Relaxed structures from a DFT study of these cases:
- Cl in place of one Al atom in the top plane of the Al-terminated Al3Ta(110) surface
- Cl in place of one Al atom 4.0 Å below the Al-terminated Al3Ta(110) surface
- Cl in place of one Al atom 5.3 Å below the Al-terminated Al3Ta(110) surface

They can include metastable forms, forms that only their symmetry keeps from distorting, and reference structures, such as a clean host or a free molecule. Many lattices were held, and may come from another functional. Learned potentials proposed many of the starting structures, and made any amorphous part.

A slab (41 Al, 1 Cl and 12 Ta atoms), relaxed in rev-vdW-DF2 with the first 18 atoms held:
54
Lattice="8.5481 0 0 -4.2741 8.1571 0 0 0 24.4" pbc="T T F"
Al 2.137 1.359 5.5
Al 6.411 1.359 5.5
Al -2.137 4.079 5.5
Al 2.137 4.079 5.5
Al -2.137 6.798 5.5
Al 2.137 6.798 5.5
Ta 0 0 6.859
Al 4.274 0 6.859
Al 0 2.719 6.859
Ta 4.274 2.719 6.859
Ta 0 5.438 6.859
Al 4.274 5.438 6.859
Al 2.137 1.359 8.219
Al 6.411 1.359 8.219
Al -2.137 4.079 8.219
Al 2.137 4.079 8.219
Al -2.137 6.798 8.219
Al 2.137 6.798 8.219
Al 0.001 0.002 9.585
Ta 4.275 0 9.604
Ta -0.001 2.72 9.606
Al 4.286 2.721 9.586
Al -0.009 5.436 9.586
Ta 4.275 5.439 9.601
Al 2.136 1.363 10.943
Al 6.414 1.363 10.946
Al 2.135 4.08 10.933
Al -2.136 6.796 10.938
Al 2.139 6.8 10.942
Al -2.133 4.078 11.006
Ta -0.001 0.007 12.298
Al 4.277 0 12.312
Al -0.013 2.726 12.328
Ta 4.278 2.715 12.292
Ta 0.004 5.441 12.296
Al 4.279 5.434 12.302
Al 2.146 1.356 13.634
Al 2.143 4.064 13.618
Al -2.146 6.79 13.622
Al 2.13 6.805 13.638
Al 6.42 1.384 13.654
Al -2.127 4.083 13.873
Ta 4.237 5.457 14.966
Ta -0.018 8.143 15.008
Ta 0.065 2.669 15.055
Al 4.319 2.733 15.172
Al 0.006 5.418 15.185
Al 4.268 8.132 15.209
Al -2.182 6.673 16.246
Al 6.367 1.223 16.273
Al 2.163 1.301 16.268
Al 2.197 4.064 16.274
Al 2.156 6.753 16.279
Cl -1.236 2.847 17.461

A slab (41 Al, 1 Cl and 12 Ta atoms), relaxed in rev-vdW-DF2 with the first 18 atoms held:
54
Lattice="8.5481 0 0 -4.2741 8.1571 0 0 0 24.4" pbc="T T F"
Al 2.137 1.359 5.5
Al 6.411 1.359 5.5
Al -2.137 4.079 5.5
Al 2.137 4.079 5.5
Al -2.137 6.798 5.5
Al 2.137 6.798 5.5
Ta 0 0 6.859
Al 4.274 0 6.859
Al 0 2.719 6.859
Ta 4.274 2.719 6.859
Ta 0 5.438 6.859
Al 4.274 5.438 6.859
Al 2.137 1.359 8.219
Al 6.411 1.359 8.219
Al -2.137 4.079 8.219
Al 2.137 4.079 8.219
Al -2.137 6.798 8.219
Al 2.137 6.798 8.219
Al 0 0.003 9.581
Ta 0 2.721 9.616
Al 4.273 2.717 9.59
Al 0 5.437 9.585
Ta 4.274 5.437 9.602
Ta 0 8.156 9.609
Al -2.133 4.076 10.948
Al 2.133 4.076 10.946
Al -2.133 6.798 10.927
Al 2.133 6.799 10.93
Al 2.137 1.362 10.96
Al 6.41 1.364 10.951
Ta 0 0.001 12.257
Al 4.275 0 12.336
Ta 4.273 2.72 12.309
Ta 0.004 5.436 12.3
Al 4.276 5.45 12.308
Al 0.003 2.703 12.366
Al -2.108 4.08 13.65
Al 2.127 4.081 13.642
Al -2.166 6.795 13.601
Al 2.168 6.791 13.612
Al 2.073 1.336 13.698
Al 6.476 1.327 13.667
Ta 4.293 5.416 15.006
Ta -0.014 8.153 15.048
Ta -0.005 2.767 15.117
Al 4.304 2.761 15.135
Al 0.037 5.452 15.278
Al -2.247 6.851 16.187
Al 2.334 6.892 16.189
Al 6.331 1.41 16.268
Al 2.22 4.132 16.297
Al 6.376 4.11 16.303
Al 2.311 1.459 16.37
Cl 0.309 1.289 17.469

A slab (41 Al, 1 Cl and 12 Ta atoms), relaxed in rev-vdW-DF2 with the first 18 atoms held:
54
Lattice="8.5481 0 0 -4.2741 8.1571 0 0 0 24.4" pbc="T T F"
Al 2.137 1.359 5.5
Al 6.411 1.359 5.5
Al -2.137 4.079 5.5
Al 2.137 4.079 5.5
Al -2.137 6.798 5.5
Al 2.137 6.798 5.5
Ta 0 0 6.859
Al 4.274 0 6.859
Al 0 2.719 6.859
Ta 4.274 2.719 6.859
Ta 0 5.438 6.859
Al 4.274 5.438 6.859
Al 2.137 1.359 8.219
Al 6.411 1.359 8.219
Al -2.137 4.079 8.219
Al 2.137 4.079 8.219
Al -2.137 6.798 8.219
Al 2.137 6.798 8.219
Al 0.003 0 9.577
Ta 4.275 0 9.607
Ta 0 2.722 9.605
Al 4.273 2.717 9.588
Al -0.001 5.44 9.588
Ta 4.274 5.435 9.605
Al 6.409 1.363 10.945
Al -2.137 4.079 10.947
Al 2.137 4.078 10.947
Al 2.135 6.794 10.945
Al 2.138 1.36 10.951
Al -2.136 6.796 10.951
Ta 0.001 0 12.245
Al 4.286 0 12.335
Al 0.001 2.711 12.33
Ta 4.276 2.72 12.304
Ta 0.002 5.437 12.304
Al 4.276 5.446 12.33
Al 6.449 1.363 13.649
Al -2.126 4.087 13.642
Al 2.148 4.07 13.641
Al 2.176 6.794 13.649
Al 2.082 1.351 13.666
Al -2.192 6.806 13.666
Ta 4.28 0 15.01
Ta 0.02 2.82 15.025
Ta 4.294 5.336 15.025
Al 4.31 2.66 15.266
Al 0.036 5.496 15.265
Al 6.631 1.305 16.254
Al 2.024 1.373 16.314
Al -2.116 4.058 16.28
Al 2.157 4.098 16.28
Al -2.249 6.784 16.314
Al 2.356 6.851 16.254
Cl 1.671 -0.001 18.223

A slab (41 Al, 1 Cl and 12 Ta atoms), relaxed in rev-vdW-DF2 with the first 18 atoms held:
54
Lattice="8.5481 0 0 -4.2741 8.1571 0 0 0 24.4" pbc="T T F"
Al 2.137 1.359 5.5
Al 6.411 1.359 5.5
Al -2.137 4.079 5.5
Al 2.137 4.079 5.5
Al -2.137 6.798 5.5
Al 2.137 6.798 5.5
Ta 0 0 6.859
Al 4.274 0 6.859
Al 0 2.719 6.859
Ta 4.274 2.719 6.859
Ta 0 5.438 6.859
Al 4.274 5.438 6.859
Al 2.137 1.359 8.219
Al 6.411 1.359 8.219
Al -2.137 4.079 8.219
Al 2.137 4.079 8.219
Al -2.137 6.798 8.219
Al 2.137 6.798 8.219
Al 0 0.002 9.581
Ta 4.274 0 9.612
Ta 0 2.722 9.614
Al 4.274 2.718 9.59
Al 0 5.439 9.584
Ta 4.274 5.437 9.603
Al -2.134 4.078 10.947
Al 2.134 4.078 10.947
Al -2.133 6.799 10.931
Al 2.133 6.799 10.931
Al 2.138 1.363 10.954
Al 6.41 1.363 10.954
Ta 0 0.003 12.257
Al 4.274 0.002 12.343
Ta 4.274 2.721 12.309
Ta 0 5.44 12.3
Al 4.274 5.451 12.311
Al 0 2.707 12.354
Al -2.116 4.081 13.646
Al 2.117 4.081 13.646
Al -2.174 6.795 13.611
Al 2.174 6.795 13.611
Al 2.072 1.333 13.679
Al 6.477 1.332 13.678
Ta 4.275 5.405 15.011
Ta 0 2.766 15.087
Al 4.275 2.758 15.136
Ta 0 8.146 15.061
Al 0.001 5.443 15.276
Al -2.266 6.839 16.196
Al 2.269 6.84 16.196
Al 2.246 1.433 16.315
Al 6.304 1.433 16.314
Al 2.192 4.105 16.305
Al 6.357 4.105 16.304
Cl 0.004 1.223 17.347

A slab (41 Al, 1 Cl and 12 Ta atoms), relaxed in rev-vdW-DF2 with the first 18 atoms held:
54
Lattice="8.5481 0 0 -4.2741 8.1571 0 0 0 24.4" pbc="T T F"
Al 2.137 1.359 5.5
Al 6.411 1.359 5.5
Al -2.137 4.079 5.5
Al 2.137 4.079 5.5
Al -2.137 6.798 5.5
Al 2.137 6.798 5.5
Ta 0 0 6.859
Al 4.274 0 6.859
Al 0 2.719 6.859
Ta 4.274 2.719 6.859
Ta 0 5.438 6.859
Al 4.274 5.438 6.859
Al 2.137 1.359 8.219
Al 6.411 1.359 8.219
Al -2.137 4.079 8.219
Al 2.137 4.079 8.219
Al -2.137 6.798 8.219
Al 2.137 6.798 8.219
Ta 4.274 5.438 9.535
Ta 4.274 0.019 9.623
Ta 0 2.7 9.623
Al 4.274 2.744 9.607
Al 0 5.438 9.585
Al 4.274 8.132 9.607
Al -2.124 4.077 10.94
Al 2.124 4.076 10.94
Al -2.124 6.8 10.94
Al 2.124 6.8 10.94
Al 2.137 1.36 10.958
Al 6.411 1.359 10.958
Al 4.274 0.012 12.339
Al -0.001 2.707 12.339
Ta 4.274 2.766 12.342
Ta 0 5.438 12.335
Ta 4.274 8.11 12.341
Cl 4.274 5.438 12.667
Al 2.136 1.359 13.667
Al 6.411 1.359 13.667
Al -2.055 4.047 13.705
Al 2.054 4.047 13.704
Al -2.055 6.829 13.705
Al 2.054 6.829 13.705
Ta 4.274 0.019 15.061
Ta -0.001 2.699 15.061
Ta 4.273 5.437 15.097
Al 4.273 2.735 15.261
Al -0.001 5.438 15.291
Al 4.273 8.14 15.26
Al 2.136 1.359 16.314
Al 6.411 1.359 16.314
Al -2.129 4.078 16.343
Al 2.127 4.078 16.343
Al -2.13 6.797 16.343
Al 2.128 6.797 16.343

A slab (41 Al, 1 Cl and 12 Ta atoms), relaxed in rev-vdW-DF2 with the first 18 atoms held:
54
Lattice="8.5481 0 0 -4.2741 8.1571 0 0 0 24.4" pbc="T T F"
Al 2.137 1.359 5.5
Al 6.411 1.359 5.5
Al -2.137 4.079 5.5
Al 2.137 4.079 5.5
Al -2.137 6.798 5.5
Al 2.137 6.798 5.5
Ta 0 0 6.859
Al 4.274 0 6.859
Al 0 2.719 6.859
Ta 4.274 2.719 6.859
Ta 0 5.438 6.859
Al 4.274 5.438 6.859
Al 2.137 1.359 8.219
Al 6.411 1.359 8.219
Al -2.137 4.079 8.219
Al 2.137 4.079 8.219
Al -2.137 6.798 8.219
Al 2.137 6.798 8.219
Al -0.169 5.49 9.549
Al 0.014 0.021 9.592
Ta -0.008 2.745 9.645
Al 4.232 2.729 9.611
Ta 4.308 5.454 9.599
Ta 0.014 8.153 9.617
Al 6.396 1.344 10.947
Al 2.178 6.837 10.934
Al 2.175 1.294 10.969
Cl 1.682 4.064 10.996
Al 6.35 4.065 10.968
Al -2.151 6.786 10.978
Ta -0.009 5.381 12.32
Al 4.238 5.402 12.325
Al 0.005 8.105 12.338
Ta 4.284 8.133 12.329
Al -0.182 2.637 12.398
Ta 4.306 2.674 12.355
Al 2.143 1.356 13.648
Al 6.38 1.31 13.689
Al 6.39 4.067 13.698
Al 2.139 6.747 13.656
Al -2.149 6.788 13.683
Al 2.165 4.033 13.757
Ta 4.285 5.412 15.047
Ta 0.003 8.124 15.041
Ta 0.008 2.694 15.052
Al 4.287 2.688 15.294
Al 0.005 5.406 15.271
Al 4.28 8.131 15.274
Al 2.149 1.335 16.304
Al 6.422 1.325 16.325
Al 6.426 4.048 16.332
Al -2.128 6.769 16.324
Al 2.143 6.761 16.313
Al 2.146 4.055 16.374
